Relaxed crystal structures

CuFeO(AsO4) (C2/c), relaxed in r2SCAN:
{"group": "C2/c", "cell": {"a": 7.398, "b": 8.361, "c": 7.146, "beta": 121.26}, "sites": [["Fe", "4b", 0, 0.5, 0], ["Cu", "4c", 0.25, 0.25, 0], ["As", "4e", 0, 0.1506, 0.25], ["O", "4e", 0, 0.6205, 0.25], ["O", "8f", 0.0906, 0.2809, 0.1352], ["O", "8f", 0.7989, 1.0349, 0.0756]]}

Cu2(AsO4)F (C2/c), relaxed in r2SCAN:
{"group": "C2/c", "cell": {"a": 8.155, "b": 7.349, "c": 7.237, "beta": 115.64}, "sites": [["Cu", "4b", 0, 0.5, 0], ["Cu", "4c", 0.25, 0.25, 0], ["As", "4e", 0, 0.1163, 0.25], ["F", "4e", 0, 0.5963, 0.25], ["O", "8f", 0.0654, 0.2583, 0.1066], ["O", "8f", 0.8134, 0.997, 0.1035]]}

CuCrO(AsO4) (C2/c), relaxed in r2SCAN:
{"group": "C2/c", "cell": {"a": 8.005, "b": 7.469, "c": 7.423, "beta": 126.48}, "sites": [["Cr", "4b", 0, 0.5, 0], ["Cu", "4c", 0.25, 0.25, 0], ["As", "4e", 0, 0.1215, 0.25], ["O", "4e", 0, 0.605, 0.25], ["O", "8f", -0.0197, 0.2446, 0.0506], ["O", "8f", 0.8022, 0.9749, 0.1594]]}

CuCrO(AsO4) (C2/c), relaxed in r2SCAN:
{"group": "C2/c", "cell": {"a": 7.429, "b": 8.302, "c": 7.117, "beta": 122.14}, "sites": [["Cr", "4b", 0, 0.5, 0], ["Cu", "4c", 0.25, 0.25, 0], ["As", "4e", 0, 0.1536, 0.25], ["O", "4e", 0, 0.6172, 0.25], ["O", "8f", 0.0863, 0.2828, 0.1301], ["O", "8f", 0.7967, 0.0352, 0.0794]]}

CuFeO(AsO4) (C2/c), relaxed in r2SCAN:
{"group": "C2/c", "cell": {"a": 8.137, "b": 7.435, "c": 7.516, "beta": 126.18}, "sites": [["Fe", "4b", 0, 0.5, 0], ["Cu", "4c", 0.25, 0.25, 0], ["As", "4e", 0, 0.1162, 0.25], ["O", "4e", 0, 0.6081, 0.25], ["O", "8f", -0.0145, 0.2406, 0.0565], ["O", "8f", 0.8019, 0.9725, 0.1564]]}

CuInO(AsO4) (C2/c), relaxed in r2SCAN:
{"group": "C2/c", "cell": {"a": 8.645, "b": 7.686, "c": 7.774, "beta": 128.09}, "sites": [["In", "4b", 0, 0.5, 0], ["Cu", "4c", 0.25, 0.25, 0], ["As", "4e", 0, 0.1105, 0.25], ["O", "4e", 0, 0.6283, 0.25], ["O", "8f", 0.9956, 0.2297, 0.0677], ["O", "8f", 0.8059, 0.9732, 0.1404]]}

CuRhO(AsO4) (C2/c), relaxed in r2SCAN:
{"group": "C2/c", "cell": {"a": 8.147, "b": 7.603, "c": 7.481, "beta": 127.85}, "sites": [["Rh", "4b", 0, 0.5, 0], ["Cu", "4c", 0.25, 0.25, 0], ["As", "4e", 0, 0.1239, 0.25], ["O", "4e", 0, 0.6167, 0.25], ["O", "8f", 0.9737, 0.2407, 0.0437], ["O", "8f", 0.8069, 0.973, 0.1577]]}

CuCoO(AsO4) (C2/c), relaxed in r2SCAN:
{"group": "C2/c", "cell": {"a": 7.76, "b": 7.421, "c": 7.286, "beta": 126.58}, "sites": [["Co", "4b", 0, 0.5, 0], ["Cu", "4c", 0.25, 0.25, 0], ["As", "4e", 0, 0.1287, 0.25], ["O", "4e", 0, 0.6026, 0.25], ["O", "8f", 0.9739, 0.2509, 0.0418], ["O", "8f", 0.8012, 0.975, 0.1656]]}
